Relaxed structures: P-421m BaTe3(001) on I-4 Cu2ZnSnS4(001)

1 cell of BaTe3(001) on 2 of Cu2ZnSnS4(001), with [100] along [110]; the film is strained by −4.3% and −4.3% in the plane and +3.8% along its normal. The learned potential PET-MAD placed the film on the substrate, for up to three pairs of terminations. DFT then relaxed up to 6 Å on each side of the interface, with the rest of the substrate held and the rest of the film rigid, and the same atoms of each slab alone.

The interface (10 Ba, 20 Cu, 40 S, 10 Sn, 30 Te and 10 Zn atoms), relaxed in r2SCAN+rVV10:
120
Lattice="5.3958 5.3958 0 -5.3958 5.3958 0 0 0 64" pbc="T T F"
Sn -2.011 4.812 6.627
Cu -0.123 2.827 7.546
S 1.45 4.235 7.745
S 3.944 6.588 7.746
S -4.053 4.078 7.847
S -1.204 6.821 7.828
Zn 2.673 2.724 8.917
Cu 0.039 0.102 9.018
Zn 2.616 7.963 9.002
Cu -0.026 5.345 9.079
S -1.45 4.073 10.433
S 4.023 4.155 10.363
S -3.949 6.685 10.417
S 1.371 6.588 10.452
Sn -0.009 8.102 11.743
Sn 0.007 2.693 11.759
Cu -2.689 5.389 11.801
Cu 2.738 5.356 11.795
S -3.968 4.091 13.193
S 1.427 4.091 13.193
S -1.427 6.701 13.193
S 3.968 6.701 13.193
Zn 0 0 14.493
Cu -2.698 2.698 14.493
Cu 2.698 2.698 14.493
Zn 0 5.396 14.493
S 1.305 1.427 15.793
S -1.305 3.968 15.793
S 1.305 6.823 15.793
S -1.305 9.364 15.793
Cu 0 2.698 17.185
Sn -2.698 5.396 17.185
Sn 2.698 5.396 17.185
Cu 0 8.094 17.185
S -1.27 1.393 18.577
S 1.27 4.003 18.577
S -1.27 6.789 18.577
S 1.27 9.399 18.577
Cu 0 0 19.877
Zn -2.698 2.698 19.877
Zn 2.698 2.698 19.877
Cu 0 5.396 19.877
S -1.393 4.125 21.177
S 4.003 4.125 21.177
S -4.003 6.666 21.177
S 1.393 6.666 21.177
Sn 0 2.698 22.57
Cu -2.698 5.396 22.57
Cu 2.698 5.396 22.57
Sn 0 8.094 22.57
S -3.968 4.091 23.962
S 1.427 4.091 23.962
S -1.427 6.701 23.962
S 3.968 6.701 23.962
Zn 0 0 25.262
Cu -2.698 2.698 25.262
Cu 2.698 2.698 25.262
Zn 0 5.396 25.262
S 1.305 1.427 26.562
S -1.305 3.968 26.562
S 1.305 6.823 26.562
S -1.305 9.364 26.562
Cu 0.01 2.709 27.926
Sn 2.685 5.382 27.948
Sn -2.678 5.414 27.976
Cu -0.033 8.061 27.952
S -1.284 1.408 29.281
S 1.236 4.017 29.338
S 1.267 9.377 29.311
S -1.289 6.83 29.421
Cu 5.361 5.361 30.541
Zn 2.662 8.04 30.621
Zn 2.627 2.771 30.736
Cu 0.027 5.447 30.714
S 1.233 1.295 31.918
S -1.305 3.954 31.895
S -1.266 9.501 31.929
S 1.271 6.807 32.019
Cu -2.458 5.576 32.764
Te 2.87 5.591 33.361
Sn -0.176 2.526 33.608
Te -1.89 6.966 34.737
Te 0.451 6.851 36.287
Ba -2.657 4.263 36.81
Ba 2.63 4.074 36.874
Te -0.064 1.415 37.429
Te -0.041 9.941 39.049
Te -0.063 3.7 39.056
Te -2.306 6.824 39.231
Te 2.217 6.828 39.221
Te -0.05 6.814 40.868
Ba -2.743 4.108 41.422
Ba 2.648 4.109 41.425
Te -0.048 1.403 41.978
Te -0.059 3.621 43.667
Te -0.035 9.99 43.676
Te -2.262 6.794 43.769
Te 2.16 6.818 43.768
Te -0.05 6.814 45.462
Ba -2.743 4.108 46.016
Ba 2.648 4.109 46.02
Te -0.048 1.403 46.573
Te -0.059 3.621 48.261
Te -0.035 9.99 48.27
Te -2.262 6.794 48.363
Te 2.16 6.818 48.362
Te -0.05 6.814 50.056
Ba -2.743 4.108 50.61
Ba 2.648 4.109 50.614
Te -0.048 1.403 51.167
Te -0.043 3.658 52.842
Te -0.044 9.947 52.85
Te -2.345 6.804 52.892
Te 2.239 6.806 52.888
Te -0.051 6.813 54.459
Ba -2.737 4.103 55.211
Ba 2.659 4.107 55.215
Te -0.04 1.408 55.745
Te -0.042 3.637 57.407
Te -0.035 9.973 57.406

The strained slab of P-421m BaTe3(001) alone (10 Ba and 30 Te atoms), relaxed in r2SCAN+rVV10:
40
Lattice="5.3958 5.3958 0 -5.3958 5.3958 0 0 0 35.84" pbc="T T F"
Te -2.323 6.845 6.524
Te 2.185 6.844 6.525
Te -0.07 6.843 8.13
Ba -2.769 4.147 8.697
Ba 2.628 4.145 8.697
Te -0.071 1.441 9.441
Te -0.07 3.732 10.992
Te -0.071 9.946 10.999
Te -2.313 6.841 11.102
Te 2.17 6.84 11.102
Te -0.072 6.845 12.771
Ba -2.765 4.139 13.325
Ba 2.626 4.14 13.328
Te -0.07 1.434 13.881
Te -0.081 3.651 15.569
Te -0.057 10.021 15.578
Te -2.283 6.825 15.672
Te 2.138 6.849 15.671
Te -0.072 6.845 17.365
Ba -2.765 4.139 17.919
Ba 2.626 4.14 17.922
Te -0.07 1.434 18.475
Te -0.081 3.651 20.163
Te -0.057 10.021 20.172
Te -2.283 6.825 20.266
Te 2.138 6.849 20.265
Te -0.072 6.845 21.959
Ba -2.765 4.139 22.513
Ba 2.626 4.14 22.516
Te -0.07 1.434 23.069
Te -0.065 3.688 24.744
Te -2.367 6.835 24.795
Te 2.217 6.837 24.791
Te -0.066 9.977 24.752
Te -0.072 6.844 26.362
Ba -2.758 4.134 27.114
Ba 2.637 4.138 27.117
Te -0.062 1.439 27.647
Te -0.064 3.668 29.31
Te -0.057 10.003 29.309

The interface (10 Ba, 20 Cu, 40 S, 10 Sn, 30 Te and 10 Zn atoms), relaxed in r2SCAN+rVV10:
120
Lattice="5.3958 5.3958 0 -5.3958 5.3958 0 0 0 64" pbc="T T F"
Cu 2.668 2.717 6.682
Zn 0.033 10.752 6.854
S -1.291 3.991 7.242
S 1.276 6.786 7.237
S 1.306 1.464 7.637
S -1.312 9.31 7.633
Sn -2.445 5.202 8.829
Sn 2.458 5.595 8.82
Cu -0.228 2.874 8.854
Cu 0.237 7.917 8.851
S -1.304 1.371 10.225
S 1.247 4.002 10.223
S -1.238 6.794 10.229
S 1.303 9.428 10.221
Zn -2.701 2.701 11.532
Zn 2.698 2.699 11.503
Cu 0.001 5.392 11.546
Cu 5.391 5.397 11.515
S -1.393 4.125 12.822
S 4.003 4.125 12.822
S -4.003 6.666 12.822
S 1.393 6.666 12.822
Sn 0 2.698 14.214
Cu -2.698 5.396 14.214
Cu 2.698 5.396 14.214
Sn 0 8.094 14.214
S -3.968 4.091 15.607
S 1.427 4.091 15.607
S -1.427 6.701 15.607
S 3.968 6.701 15.607
Zn 0 0 16.907
Cu -2.698 2.698 16.907
Cu 2.698 2.698 16.907
Zn 0 5.396 16.907
S 1.305 1.427 18.206
S -1.305 3.968 18.206
S 1.305 6.823 18.206
S -1.305 9.364 18.206
Cu 0 2.698 19.599
Sn -2.698 5.396 19.599
Sn 2.698 5.396 19.599
Cu 0 8.094 19.599
S -1.27 1.393 20.991
S 1.27 4.003 20.991
S -1.27 6.789 20.991
S 1.27 9.399 20.991
Cu 0 0 22.291
Zn -2.698 2.698 22.291
Zn 2.698 2.698 22.291
Cu 0 5.396 22.291
S -1.393 4.125 23.591
S 4.003 4.125 23.591
S -4.003 6.666 23.591
S 1.393 6.666 23.591
Sn 0 2.698 24.983
Cu -2.698 5.396 24.983
Cu 2.698 5.396 24.983
Sn 0 8.094 24.983
S -3.968 4.091 26.376
S 1.427 4.091 26.376
S -1.427 6.701 26.376
S 3.968 6.701 26.376
Zn -5.383 5.398 27.695
Zn -0.012 5.396 27.694
Cu -2.698 8.091 27.665
Cu 2.688 8.088 27.694
S 1.29 1.469 28.969
S -1.35 4.002 28.993
S 1.321 6.789 28.991
S -1.224 9.271 28.951
Sn 2.72 5.253 30.319
Cu -0.006 2.773 30.375
Sn -2.692 5.489 30.412
Cu 0.047 8.015 30.488
S -1.278 1.322 31.65
S 1.403 3.872 31.796
S 1.163 9.604 31.787
S -1.456 6.963 31.91
Cu 0.129 5.564 32.207
Zn 2.322 7.811 32.352
Te 1.212 6.764 34.516
Te 0.509 1.487 34.619
Te 3.648 6.866 36.185
Ba 0.884 9.557 36.728
Ba 0.903 4.12 36.792
Te -1.795 6.821 37.442
Te 3.611 3.724 39.012
Te -1.806 4.538 39.027
Te 0.449 1.431 39.132
Te 1.357 6.836 39.109
Te 3.597 6.836 40.8
Ba 0.905 4.13 41.354
Ba 0.9 9.526 41.357
Te -1.796 6.82 41.91
Te 3.589 3.642 43.598
Te -1.783 4.616 43.607
Te 0.412 1.444 43.7
Te 1.386 6.816 43.701
Te 3.597 6.836 45.394
Ba 0.905 4.13 45.948
Ba 0.9 9.526 45.951
Te -1.796 6.82 46.504
Te 3.589 3.642 48.192
Te -1.783 4.616 48.201
Te 0.412 1.444 48.294
Te 1.386 6.816 48.295
Te 3.597 6.836 49.988
Ba 0.905 4.13 50.542
Ba 0.9 9.526 50.545
Te -1.796 6.82 51.098
Te 0.491 1.432 52.82
Te 3.605 3.679 52.773
Te -1.792 4.572 52.781
Te 1.303 6.826 52.824
Te 3.597 6.834 54.391
Ba 0.911 4.125 55.143
Ba 0.911 9.524 55.147
Te -1.788 6.826 55.676
Te 3.606 3.658 57.339
Te -1.783 4.598 57.338
